Relaxed structures: Fm-3m Li2O(111) on Fm-3m ZrO2(111)

4 cells of Li2O(111) on 3 of ZrO2(111), with [1-10] along [1-21]; the film is strained by −3.6% and −3.6% in the plane and +1.9% along its normal. The learned potential PET-MAD placed the film on the substrate, for up to three pairs of terminations. DFT then relaxed up to 6 Å on each side of the interface, with the rest of the substrate held and the rest of the film rigid, and the same atoms of each slab alone.

The interface (56 Li, 70 O and 21 Zr atoms), relaxed in r2SCAN+rVV10:
147
Lattice="0 6.2226 0 -5.3889 -3.1113 0 0 0 51.84" pbc="T T F"
O -5.386 -1.037 6.63
O -3.59 2.074 6.63
O -1.793 5.186 6.63
Zr -3.594 -0.008 7.424
Zr -1.798 3.103 7.424
Zr -0.002 6.214 7.424
O -5.387 1.035 8.164
O -1.794 1.035 8.164
O -3.591 4.146 8.164
O -3.592 -0.002 9.571
O -5.388 3.109 9.571
O -1.796 3.109 9.571
Zr -3.597 -2.076 10.317
Zr -1.801 1.035 10.317
Zr -0.004 4.146 10.317
O -5.388 -1.039 11.046
O -3.592 2.073 11.046
O -1.796 5.184 11.046
O -3.593 -2.074 12.516
O -1.796 1.037 12.516
O 0 4.148 12.516
Zr -1.796 -1.037 13.249
Zr -3.593 2.074 13.249
Zr 0 2.074 13.249
O -3.593 0 13.982
O 0 0 13.982
O -1.796 3.111 13.982
O -1.796 -1.037 15.449
O -3.593 2.074 15.449
O 0 2.074 15.449
Zr -3.593 0 16.183
Zr 0 0 16.183
Zr -1.796 3.111 16.183
O -3.593 -2.074 16.916
O -1.796 1.037 16.916
O 0 4.148 16.916
O -3.593 0 18.383
O 0 0 18.383
O -1.796 3.111 18.383
Zr -3.593 -2.074 19.116
Zr -1.796 1.037 19.116
Zr 0 4.148 19.116
O -1.796 -1.037 19.849
O -3.593 2.074 19.849
O 0 2.074 19.849
O -3.596 -2.068 21.323
O -1.79 1.037 21.323
O -0.003 4.144 21.323
Zr 0 2.074 22.045
Zr -1.796 -1.037 22.061
Zr -3.593 2.074 22.068
O -3.587 0.012 22.797
O -5.382 3.101 22.798
O -1.81 3.111 22.796
O -1.797 -1.038 24.208
O -3.592 2.075 24.242
O 0 2.075 24.174
Zr -3.604 -0.01 24.943
Zr -0.004 0.015 24.944
Zr -1.781 3.108 24.942
O -3.623 -2.025 25.72
O -1.739 1.038 25.721
O -0.027 4.101 25.721
Li -3.607 -1.159 27.853
Li -1.001 0.595 27.852
Li -3.594 2.077 27.921
Li -0.785 3.683 27.853
O -2.749 0.491 28.535
O -0.001 2.077 28.547
O -2.643 3.602 28.536
O -0.001 5.249 28.535
Li -4.512 -2.582 29.224
Li -1.798 -1.034 29.195
Li -4.49 0.5 29.224
Li -1.781 2.089 29.224
Li -2.7 0.515 30.554
Li -0.001 2.077 30.565
Li -2.688 3.631 30.554
Li -0.004 5.195 30.554
O -4.489 -2.588 31.23
O -1.798 -1.034 31.227
O -4.496 0.523 31.229
O -1.798 2.073 31.23
Li -3.592 -1.035 31.907
Li -0.901 0.52 31.907
Li -3.594 2.077 31.905
Li -0.9 3.634 31.907
Li -4.492 -2.59 33.24
Li -1.798 -1.034 33.24
Li -4.492 0.521 33.24
Li -1.798 2.077 33.24
O -3.594 -1.034 33.918
O -0.899 0.521 33.918
O -3.594 2.077 33.918
O -0.899 3.633 33.918
Li -2.695 0.521 34.592
Li -0.001 2.077 34.592
Li -2.695 3.633 34.592
Li -0.001 5.188 34.592
Li -3.594 -1.035 35.925
Li -0.9 0.521 35.925
Li -3.594 2.077 35.925
Li -0.9 3.633 35.925
O -2.695 0.522 36.602
O -0.001 2.077 36.602
O -2.695 3.633 36.602
O -0.001 5.189 36.602
Li -4.492 -2.59 37.276
Li -1.797 -1.034 37.276
Li -4.492 0.521 37.276
Li -1.797 2.077 37.276
Li -2.696 0.521 38.609
Li -0.002 2.077 38.609
Li -2.696 3.633 38.609
Li -0.002 5.188 38.609
O -4.492 -2.59 39.287
O -1.797 -1.034 39.287
O -4.492 0.522 39.287
O -1.797 2.077 39.287
Li -3.593 -1.034 39.961
Li -0.899 0.521 39.961
Li -3.593 2.077 39.961
Li -0.899 3.633 39.961
Li -4.492 -2.592 41.275
Li -1.798 -1.037 41.275
Li -4.492 0.519 41.275
Li -1.798 2.075 41.275
O -3.59 -1.036 41.935
O -0.896 0.519 41.935
O -3.59 2.075 41.935
O -0.896 3.631 41.935
Li -2.695 0.518 42.612
Li -0.001 2.074 42.612
Li -2.695 3.629 42.612
Li -0.001 5.185 42.612
Li -3.592 -1.037 43.937
Li -0.897 0.519 43.937
Li -3.592 2.075 43.937
Li -0.897 3.63 43.937
O -5.388 -1.037 44.611
O -2.694 0.519 44.611
O -5.388 2.075 44.611
O -2.694 3.63 44.611
Li -4.491 0.517 45.268
Li -1.796 2.073 45.268
Li -4.491 3.629 45.268
Li -1.796 5.184 45.268

The strained slab of Fm-3m Li2O(111) alone (56 Li and 28 O atoms), relaxed in r2SCAN+rVV10:
84
Lattice="0 6.2226 0 -5.3889 -3.1113 0 0 0 30.72" pbc="T T F"
Li -3.594 -1.037 6.661
Li -0.899 0.519 6.661
Li -3.593 2.074 6.661
Li -0.899 3.63 6.661
O -2.695 0.519 7.317
O -0.001 2.074 7.317
O -2.695 3.63 7.316
O -0.001 5.186 7.316
Li -4.492 -2.593 7.995
Li -1.797 -1.037 7.995
Li -4.492 0.519 7.996
Li -1.797 2.075 7.996
Li -2.695 0.519 9.327
Li 0 2.074 9.329
Li -2.695 3.63 9.328
Li 0 5.186 9.329
O -4.491 -2.592 10.002
O -1.797 -1.037 10.002
O -4.491 0.519 10.002
O -1.797 2.075 10.002
Li -3.593 -1.036 10.678
Li -0.899 0.519 10.678
Li -3.593 2.074 10.678
Li -0.899 3.63 10.678
Li -4.491 -2.592 12.001
Li -1.797 -1.037 12.001
Li -4.491 0.519 12.001
Li -1.797 2.075 12.001
O -3.593 -1.036 12.678
O -0.898 0.519 12.678
O -3.593 2.075 12.678
O -0.898 3.631 12.678
Li -2.694 0.519 13.352
Li 0 2.075 13.352
Li -2.694 3.63 13.352
Li 0 5.186 13.352
Li -3.593 -1.037 14.685
Li -0.899 0.519 14.685
Li -3.593 2.075 14.685
Li -0.899 3.63 14.685
O -2.695 0.519 15.363
O 0 2.075 15.363
O -2.695 3.631 15.363
O 0 5.186 15.363
Li -4.491 -2.592 16.037
Li -1.796 -1.036 16.037
Li -4.491 0.519 16.037
Li -1.796 2.075 16.037
Li -2.695 0.519 17.369
Li -0.001 2.075 17.369
Li -2.695 3.63 17.369
Li -0.001 5.186 17.369
O -4.491 -2.592 18.047
O -1.796 -1.036 18.047
O -4.491 0.519 18.047
O -1.796 2.075 18.047
Li -3.592 -1.036 18.721
Li -0.898 0.519 18.721
Li -3.592 2.075 18.721
Li -0.898 3.63 18.721
Li -4.491 0.517 20.035
Li -1.797 2.072 20.035
Li -4.491 3.628 20.035
Li -1.797 5.184 20.035
O -3.589 -1.038 20.696
O -0.895 0.517 20.696
O -3.589 2.073 20.696
O -0.895 3.629 20.696
Li -2.694 0.516 21.372
Li 0 2.072 21.372
Li -2.694 3.627 21.372
Li 0 5.183 21.372
Li -3.591 -1.039 22.697
Li -0.897 0.517 22.697
Li -3.591 2.072 22.697
Li -0.897 3.628 22.697
O -5.387 -1.039 23.372
O -2.693 0.517 23.372
O -5.387 2.072 23.372
O -2.693 3.628 23.372
Li -4.49 0.515 24.028
Li -1.796 2.071 24.028
Li -4.49 3.627 24.028
Li -1.796 5.182 24.028
